Relaxed structures from a DFT study of N on O's site in amorphous In-Ga-Zn oxide (In:Ga:Zn = 4:1:1)

They can include metastable forms and reference structures, such as a clean host or a free molecule. Learned potentials proposed many of the starting structures, and made any amorphous part.

A periodic cell (Ga12In48NO101Zn12, charge -1), relaxed in HSE06:
174
Lattice="13.239 0 0 0 13.239 0 0 0 13.239" pbc="T T T"
O 6.929 5.256 0.18
O 8.49 7.836 0.269
O 10.822 10.899 0.344
O 10.996 5.063 0.51
Ga 12.03 6.513 0.461
O 4.15 0.025 0.7
O 5.751 7.961 0.687
O 1.769 1.938 0.768
In 0.758 3.824 0.849
O 3.37 10.088 0.814
O 6.998 11.735 0.838
O 11.661 8.205 0.907
In 4.97 11.317 0.892
In 5.091 4.684 1.012
In 3.671 7.984 1.049
Zn 8.832 1.823 1.077
O 0.443 5.916 1.051
O 6.879 1.592 1.346
O 9.197 13.125 1.26
In 13.059 0.898 1.43
In 13.234 9.51 1.505
O 3.551 5.86 1.823
In 7.332 7.066 1.852
O 4.537 2.912 2.05
O 8.896 5.398 2.113
In 2.913 0.834 2.182
O 12.547 2.834 2.201
In 10.69 11.68 2.227
O 1.411 8.271 2.336
Ga 7.796 12.372 2.347
O 1.206 12.918 2.406
In 10.829 4.335 2.528
O 11.64 0.153 2.771
Ga 5.824 1.67 2.834
O 9.385 2.712 2.795
O 6.148 5.482 2.844
O 12.348 10.626 2.988
O 5.192 11.05 3.015
Zn 3.098 3.665 3.143
O 1.277 4.436 3.114
O 4.041 8.24 3.091
O 8.944 11.15 3.136
O 11.756 6.087 3.175
In 0.694 6.464 3.207
In 7.776 4.225 3.403
O 7.356 8.472 3.407
O 4.471 0.579 3.579
O 6.969 0.029 3.753
In 4.311 6.246 3.857
O 2.271 2.019 3.971
In 10.808 1.579 4.072
In 0.251 3.012 4.25
In 2.353 8.909 4.188
In 5.515 9.224 4.156
In 0.208 12.41 4.153
O 6.678 2.603 4.298
Ga 5.557 12.117 4.47
O 11.251 3.627 4.589
Ga 11.262 7.165 4.573
O 13.003 7.822 4.645
In 8.471 9.751 4.609
O 3.96 4.352 4.713
O 2.291 6.805 4.765
O 10.398 8.821 4.773
O 1.183 10.479 4.789
O 12.754 1.184 4.899
Ga 3.291 0.783 5.103
O 8.31 5.231 5.097
In 12.413 9.762 5.093
O 9.679 0.402 5.291
O 5.383 7.315 5.312
O 6.604 10.707 5.273
In 7.806 1.136 5.546
O 3.789 9.699 5.526
Zn 5.394 3.394 5.565
O 12.046 11.718 5.615
O 1.767 13.046 5.56
O 4.329 12.549 5.834
Zn 2.803 3.51 6.201
In 9.931 4.619 6.234
O 10.771 6.566 6.249
Zn 2.564 11.174 6.223
O 4.103 1.982 6.34
In 6.966 6.322 6.292
O 0.871 3.104 6.368
O 9.034 10.651 6.491
Ga 2.098 6.484 6.602
O 7.952 8.118 6.654
In 10.39 12.249 6.747
In 0.491 0.916 6.819
O 8.723 2.71 6.755
O 6.857 13.159 6.889
O 6.061 4.403 7.021
O 0.383 5.889 7.003
Zn 4.542 8.502 6.956
In 9.89 8.744 7.11
O 3.026 5.055 7.242
O 12.045 9.026 7.163
Zn 7.115 11.124 7.23
O 11.379 3.808 7.547
Zn 12.291 7.125 7.485
O 2.704 7.928 7.534
In 4.963 0.448 7.622
Ga 13.186 4.203 7.594
O 11.879 0.672 7.685
O 1.533 11.159 7.867
O 8.7 5.272 8.009
O 5.682 6.968 7.956
In 10.323 2.083 8.058
O 5.712 9.798 8.175
O 1.889 0.958 8.329
O 9.495 0.173 8.427
In 7.463 3.562 8.394
In 4.606 5.27 8.52
O 10.885 11.047 8.527
In 13.004 10.344 8.605
In 7.045 8.282 8.768
O 6.239 1.727 8.909
O 9.083 8.601 9.101
O 4.219 12.531 9.117
O 0.505 3.894 9.297
O 11.506 6.849 9.273
O 7.481 11.48 9.33
Zn 1.914 2.518 9.448
In 1.996 12.408 9.535
In 7.75 0.35 9.586
In 2.512 8.103 9.591
In 11.396 12.927 9.567
O 8.919 2.518 9.665
In 9.766 5.846 9.657
O 0.466 8.589 9.708
O 3.511 3.577 9.793
O 6.138 4.445 9.844
O 3.365 6.292 9.974
In 9.377 10.478 9.988
In 5.126 10.859 9.958
N 13.144 11.875 10.14
O 3.228 9.869 10.238
Zn 5.2 2.689 10.317
O 11.434 1.605 10.567
Ga 12.24 7.925 10.58
O 10.863 4.371 10.656
O 6.454 7.793 10.747
In 12.871 4.574 11.038
O 1.432 1.486 11.053
Ga 10.057 2.781 11.136
Ga 3.182 4.856 11.117
O 10.18 12.107 11.135
O 11.175 9.257 11.232
O 8.546 5.774 11.276
In 6.418 5.825 11.432
O 2.664 12.202 11.534
O 7.516 0.354 11.668
Ga 12.955 1.49 11.669
O 4.726 1.817 11.9
O 12.694 6.617 11.857
O 8.494 10.134 11.953
O 5.475 10.569 11.994
In 12.246 11.363 12.008
O 1.607 4.79 12.057
O 4.592 5.026 12.245
In 2.492 10.213 12.194
In 2.974 0.833 12.314
In 6.785 8.977 12.431
O 12.751 3.111 12.537
O 2.585 8.002 12.463
In 8.64 12.148 12.644
Zn 1.399 6.638 12.693
O 9.265 2.926 12.776
O 12.586 0.134 12.851
Zn 6.117 1.011 12.899
O 0.513 10.266 12.947
In 10.051 9.043 13.023
In 8.992 5.026 13.165
